Relaxed point defects in NiSbO4 (I41md)

Each is one defect in a periodic cell, named by the atoms that it adds and removes. Nearby atoms may have rearranged, and its site needn't be the most stable one. Unless it was free, the lattice is the bulk crystal's, which may come from another functional.

One O vacancy (Ni16O63Sb16, net moment 18 μB), relaxed in r2SCAN:
95
Lattice="6.4807 -6.4807 5.9989 6.4807 6.4807 5.9989 -6.4807 6.4807 5.9989" pbc="T T T"
O 1.945 0.078 2.947
Ni 3.237 -3.221 3.011
O 3.23 -1.961 4.45
O 3.242 1.994 4.437
Sb 0 3.228 4.437
O -3.241 4.506 4.432
O 3.241 4.506 4.432
Ni 3.235 0.026 4.504
O 0 1.22 4.482
Sb -3.242 3.252 5.946
Sb 3.242 3.252 5.946
O 5.251 -3.276 6.017
Sb 3.238 -3.225 5.956
O 1.97 0.019 5.967
O 4.518 0.018 5.958
Ni 6.481 0.031 6.001
O -1.243 3.236 5.973
O 1.243 3.236 5.973
O 5.239 3.271 5.986
Ni 0 6.454 6.001
Ni 0 0.007 6.051
O 6.481 -1.18 7.409
O 6.481 1.277 7.429
Sb -3.231 6.489 7.435
Sb 3.231 6.489 7.435
O 0 7.73 7.45
Ni 6.481 -3.075 7.502
O 3.25 -1.986 7.493
Sb 3.245 0.02 7.452
O 0 1.289 7.459
O 3.248 2.02 7.494
Ni 0 3.248 7.505
Ni 6.481 3.245 7.508
O -3.257 4.499 7.49
O 3.257 4.499 7.49
O 0 5.199 7.451
O 6.481 5.342 7.453
O 5.243 -3.299 8.894
O 7.719 -3.299 8.894
Sb 0 0.006 8.939
Sb 0 6.468 8.949
O 4.536 6.559 8.946
Ni 3.236 -3.236 8.996
O 2.001 0.018 8.988
O 4.489 0.014 8.99
Sb 6.481 0.024 8.95
O 8.472 0.014 8.99
O -1.266 3.265 8.951
O 1.266 3.265 8.951
Ni 3.243 3.26 9.01
O 5.226 3.276 8.965
O 7.736 3.276 8.965
O -2.005 6.482 8.976
O 2.005 6.482 8.976
Sb 6.481 6.325 9.087
O 6.481 -1.266 10.443
O 3.236 2.004 10.441
O 9.725 2.004 10.441
O 3.25 4.52 10.449
O 3.238 8.475 10.436
Sb 0 9.713 10.448
Ni 3.231 0.016 10.497
Ni 9.73 0.016 10.497
O 0 1.247 10.47
O 6.481 1.225 10.494
Sb 0 3.239 10.45
Sb 6.481 3.183 10.476
O 0 5.245 10.514
Ni 3.246 6.507 10.503
O 0 7.712 10.503
O 6.481 5.173 10.591
O 4.493 -0.006 11.924
O 8.468 -0.006 11.924
O 1.956 0.054 11.948
O 11.006 0.054 11.948
O 1.23 3.205 12.016
O 5.238 3.212 12.011
O 7.723 3.212 12.011
Sb 3.243 3.256 11.955
O 1.962 6.499 11.957
O 4.511 6.499 11.966
O 1.242 9.751 11.985
O 3.239 2.003 13.485
O 9.723 2.003 13.485
Ni 6.481 3.221 13.515
O 3.231 4.494 13.492
O 6.481 5.208 13.461
Sb 3.236 6.5 13.451
O 3.233 8.501 13.493
O 5.227 3.205 14.932
O 7.734 3.205 14.932
Ni 3.245 3.244 14.995
O 4.48 6.499 14.987
O 6.481 5.209 16.426
Ni 6.481 6.441 17.918
